Relaxed structures: Fm-3m ThN(100) on Pm-3m SrTiO3(100)

5 cells of ThN(100) on 4 of SrTiO3(100), with [031] along [010]; the film is strained by −4.4% and −4.4% in the plane and +3.6% along its normal. The learned potential PET-MAD placed the film on the substrate, for up to three pairs of terminations. DFT then relaxed up to 6 Å on each side of the interface, with the rest of the substrate held and the rest of the film rigid, and the same atoms of each slab alone.

The interface (25 N, 60 O, 20 Sr, 25 Th and 20 Ti atoms), relaxed in r2SCAN+rVV10:
150
Lattice="7.804 0 0 0 7.804 0 0 0 44.8" pbc="T T F"
O 1.948 1.948 7.085
O 5.85 1.948 7.085
O 1.948 5.85 7.085
O 5.85 5.85 7.085
Sr 0.004 0.002 7.293
Sr 3.906 0.002 7.293
Sr 0.004 3.904 7.293
Sr 3.906 3.904 7.293
O 3.901 1.949 9.031
O 7.803 1.949 9.031
Ti 1.952 1.952 8.986
Ti 5.854 1.952 8.986
O 1.95 3.9 9.03
O 5.852 3.9 9.03
Ti 1.952 5.854 8.986
O 3.901 5.851 9.031
Ti 5.854 5.854 8.986
O 7.803 5.851 9.031
O 1.95 7.802 9.03
O 5.852 7.802 9.03
Sr 0.002 0.001 11.039
Sr 3.904 0.001 11.039
O 1.95 1.949 10.996
O 5.852 1.949 10.996
Sr 0.002 3.903 11.039
Sr 3.904 3.903 11.039
O 1.95 5.851 10.996
O 5.852 5.851 10.996
O 1.951 0 12.932
O 5.853 0 12.932
O 0 1.951 12.932
Ti 1.951 1.951 12.932
O 3.902 1.951 12.932
Ti 5.853 1.951 12.932
O 1.951 3.902 12.932
O 5.853 3.902 12.932
O 0 5.853 12.932
Ti 1.951 5.853 12.932
O 3.902 5.853 12.932
Ti 5.853 5.853 12.932
Sr 0 0 14.882
Sr 3.902 0 14.882
O 1.951 1.951 14.882
O 5.853 1.951 14.882
Sr 0 3.902 14.882
Sr 3.902 3.902 14.882
O 1.951 5.853 14.882
O 5.853 5.853 14.882
O 1.951 0 16.834
O 5.853 0 16.834
O 0 1.951 16.834
Ti 1.951 1.951 16.834
O 3.902 1.951 16.834
Ti 5.853 1.951 16.834
O 1.951 3.902 16.834
O 5.853 3.902 16.834
O 0 5.853 16.834
Ti 1.951 5.853 16.834
O 3.902 5.853 16.834
Ti 5.853 5.853 16.834
Sr 0 0 18.784
Sr 3.902 0 18.784
O 1.951 1.951 18.784
O 5.853 1.951 18.784
Sr 0 3.902 18.784
Sr 3.902 3.902 18.784
O 1.951 5.853 18.784
O 5.853 5.853 18.784
Ti 1.93 1.943 20.706
Ti 5.845 1.974 20.712
O 7.791 1.953 20.745
O 1.955 3.891 20.74
O 5.847 3.915 20.742
Ti 1.958 5.832 20.703
O 0.011 5.854 20.735
Ti 5.876 5.861 20.708
O 5.855 0.016 20.788
O 3.886 1.95 20.783
O 3.916 5.856 20.786
O 1.947 7.79 20.782
Sr 3.908 0.001 22.615
Sr 7.801 0 22.608
Sr 3.905 3.903 22.608
O 1.836 1.929 22.72
O 5.824 2.073 22.731
Sr 7.8 3.897 22.706
O 1.961 5.739 22.713
O 5.975 5.872 22.724
Ti 1.785 1.752 24.565
Ti 5.654 2.123 24.591
Ti 2.143 5.686 24.554
Ti 6.025 6.044 24.576
O 5.759 0.129 24.689
O 3.765 1.847 24.697
O 4.021 5.968 24.659
O 2.034 7.674 24.685
O 7.708 1.903 24.791
O 2.017 3.808 24.783
O 5.786 4.01 24.799
O 0.101 5.9 24.789
Th 3.919 7.786 26.512
Th 7.173 1.504 27.187
Th 2.421 3.235 27.175
Th 5.457 4.543 27.211
Th 0.678 6.272 27.192
N 1.753 0.893 27.295
N 4.835 2.157 27.261
N 3.028 5.612 27.294
N 6.101 6.894 27.276
N 0.043 3.888 27.476
Th 1.607 0.782 29.836
N 7.049 1.539 29.82
Th 4.725 2.314 29.833
N 2.38 3.106 29.812
N 5.482 4.677 29.834
Th 3.138 5.469 29.837
N 0.815 6.242 29.817
Th 6.254 7 29.836
Th 0.03 3.89 29.917
N 3.93 7.794 29.997
N 1.59 0.771 32.511
Th 7.053 1.55 32.51
N 4.711 2.332 32.511
Th 2.371 3.11 32.51
N 0.029 3.892 32.511
Th 5.492 4.671 32.51
N 3.151 5.453 32.511
Th 0.81 6.232 32.51
N 6.272 7.014 32.511
Th 3.932 7.793 32.51
Th 1.593 0.761 35.1
Th 4.715 2.322 35.1
Th 0.032 3.883 35.1
Th 3.154 5.444 35.1
Th 6.275 7.005 35.1
N 7.058 1.547 35.269
N 2.375 3.108 35.269
N 5.497 4.669 35.269
N 0.814 6.23 35.269
N 3.936 7.79 35.269
N 1.597 0.769 37.594
N 4.718 2.33 37.594
N 0.036 3.891 37.594
N 3.158 5.451 37.594
N 6.279 7.012 37.594
Th 7.06 1.54 37.733
Th 2.378 3.101 37.733
Th 5.499 4.662 37.733
Th 0.817 6.223 37.733
Th 3.939 7.784 37.733

The strained slab of Fm-3m ThN(100) alone (25 N and 25 Th atoms), relaxed in r2SCAN+rVV10:
50
Lattice="7.804 0 0 0 7.804 0 0 0 24" pbc="T T F"
N 1.577 0.777 6.742
Th 7.039 1.559 6.733
N 4.698 2.338 6.74
Th 2.357 3.119 6.732
N 0.016 3.9 6.741
Th 5.478 4.679 6.733
N 3.136 5.46 6.742
Th 0.796 6.241 6.731
N 6.259 7.021 6.741
Th 3.918 7.801 6.733
N 7.039 1.558 9.328
N 2.356 3.119 9.327
N 5.478 4.68 9.328
N 0.796 6.24 9.324
N 3.917 7.801 9.327
Th 1.576 0.778 9.364
Th 4.698 2.338 9.364
Th 0.015 3.899 9.364
Th 3.137 5.46 9.364
Th 6.258 7.021 9.364
N 1.575 0.778 11.999
Th 7.039 1.557 11.999
N 4.697 2.339 11.999
Th 2.357 3.118 11.999
N 0.015 3.9 11.999
Th 5.478 4.679 11.999
N 3.136 5.461 11.999
Th 0.796 6.24 11.999
N 6.258 7.021 11.999
Th 3.917 7.8 11.999
Th 1.579 0.769 14.588
Th 4.7 2.33 14.588
Th 0.018 3.891 14.588
Th 3.139 5.451 14.588
Th 6.261 7.012 14.588
N 7.043 1.555 14.758
N 2.361 3.116 14.758
N 5.482 4.676 14.758
N 0.8 6.237 14.758
N 3.922 7.798 14.758
N 1.583 0.777 17.083
N 4.704 2.337 17.083
N 0.022 3.898 17.083
N 3.143 5.459 17.083
N 6.265 7.02 17.083
Th 7.046 1.548 17.221
Th 2.363 3.109 17.221
Th 5.485 4.67 17.221
Th 0.802 6.23 17.221
Th 3.924 7.791 17.221

The interface (25 N, 60 O, 20 Sr, 25 Th and 20 Ti atoms), relaxed in r2SCAN+rVV10:
150
Lattice="7.804 0 0 0 7.804 0 0 0 44.8" pbc="T T F"
O 1.989 0.034 7.049
O 5.891 0.034 7.049
O 1.989 3.936 7.049
O 5.891 3.936 7.049
Ti 1.89 1.905 7.143
Ti 5.792 1.905 7.143
O 0.046 1.979 7.056
O 3.948 1.979 7.056
Ti 1.89 5.807 7.143
Ti 5.792 5.807 7.143
O 0.046 5.881 7.056
O 3.948 5.881 7.056
Sr 3.867 3.886 8.883
Sr 7.769 3.886 8.883
Sr 3.867 7.788 8.883
Sr 7.769 7.788 8.883
O 1.97 1.957 8.984
O 5.872 1.957 8.984
O 1.97 5.859 8.984
O 5.872 5.859 8.984
O 1.979 0.001 10.935
O 5.881 0.001 10.935
O 0.022 1.952 10.934
O 3.924 1.952 10.934
O 1.979 3.902 10.935
O 5.881 3.902 10.935
O 0.022 5.854 10.934
O 3.924 5.854 10.934
Ti 1.908 1.948 10.951
Ti 5.81 1.948 10.951
Ti 1.908 5.85 10.951
Ti 5.81 5.85 10.951
Sr 0 0 12.873
Sr 3.902 0 12.873
O 1.951 1.951 12.873
O 5.853 1.951 12.873
Sr 0 3.902 12.873
Sr 3.902 3.902 12.873
O 1.951 5.853 12.873
O 5.853 5.853 12.873
O 1.951 0 14.824
O 5.853 0 14.824
O 0 1.951 14.824
Ti 1.951 1.951 14.824
O 3.902 1.951 14.824
Ti 5.853 1.951 14.824
O 1.951 3.902 14.824
O 5.853 3.902 14.824
O 0 5.853 14.824
Ti 1.951 5.853 14.824
O 3.902 5.853 14.824
Ti 5.853 5.853 14.824
Sr 0 0 16.775
Sr 3.902 0 16.775
O 1.951 1.951 16.775
O 5.853 1.951 16.775
Sr 0 3.902 16.775
Sr 3.902 3.902 16.775
O 1.951 5.853 16.775
O 5.853 5.853 16.775
O 1.951 0 18.726
O 5.853 0 18.726
O 0 1.951 18.726
Ti 1.951 1.951 18.726
O 3.902 1.951 18.726
Ti 5.853 1.951 18.726
O 1.951 3.902 18.726
O 5.853 3.902 18.726
O 0 5.853 18.726
Ti 1.951 5.853 18.726
O 3.902 5.853 18.726
Ti 5.853 5.853 18.726
Sr 0 0 20.594
Sr 3.903 0 20.619
Sr 0.001 3.903 20.609
Sr 3.903 3.902 20.594
O 1.892 1.952 20.714
O 5.854 2.012 20.715
O 1.952 5.794 20.715
O 5.913 5.853 20.715
O 5.864 0.043 22.603
Ti 1.933 1.917 22.619
O 3.862 1.961 22.602
Ti 5.82 1.972 22.62
Ti 1.987 5.834 22.621
O 3.945 5.844 22.603
Ti 5.874 5.889 22.621
O 1.944 7.764 22.603
O 7.766 1.971 22.738
O 1.933 3.864 22.738
O 5.873 3.942 22.739
O 0.041 5.835 22.739
Sr 0.004 0.001 24.247
Sr 3.901 3.901 24.246
Sr 3.905 0.002 24.318
Sr 0.001 3.902 24.321
O 1.881 1.651 24.76
O 5.552 2.026 24.761
O 2.256 5.782 24.76
O 5.929 6.159 24.761
Th 1.6 0.972 27.119
Th 4.874 2.317 27.119
Th 2.947 5.502 27.119
Th 6.219 6.848 27.12
N 3.91 0.007 27.235
N 7.093 1.436 27.383
N 2.483 3.19 27.381
N 5.339 4.629 27.386
N 0.728 6.384 27.384
Th 0.01 3.911 27.627
N 1.602 0.803 29.835
N 4.705 2.317 29.834
N 3.116 5.504 29.834
N 6.219 7.018 29.833
Th 3.91 0.009 29.899
Th 7.047 1.541 29.935
Th 2.378 3.144 29.935
Th 5.443 4.677 29.936
Th 0.775 6.28 29.935
N 0.009 3.91 30.087
N 3.911 0.009 32.576
Th 1.571 0.788 32.575
N 7.033 1.57 32.576
Th 4.692 2.349 32.575
N 2.35 3.131 32.576
Th 0.01 3.91 32.575
N 5.472 4.692 32.576
Th 3.131 5.471 32.575
N 0.789 6.253 32.576
Th 6.253 7.032 32.575
Th 3.914 0 35.164
Th 7.036 1.561 35.164
Th 2.353 3.122 35.164
Th 5.475 4.683 35.164
Th 0.792 6.243 35.164
N 1.575 0.786 35.334
N 4.697 2.347 35.334
N 0.014 3.908 35.334
N 3.136 5.468 35.334
N 6.257 7.029 35.334
N 3.918 0.008 37.659
N 7.04 1.568 37.659
N 2.357 3.129 37.659
N 5.479 4.69 37.659
N 0.796 6.251 37.659
Th 1.577 0.779 37.798
Th 4.699 2.34 37.798
Th 0.017 3.901 37.798
Th 3.138 5.461 37.798
Th 6.26 7.022 37.798
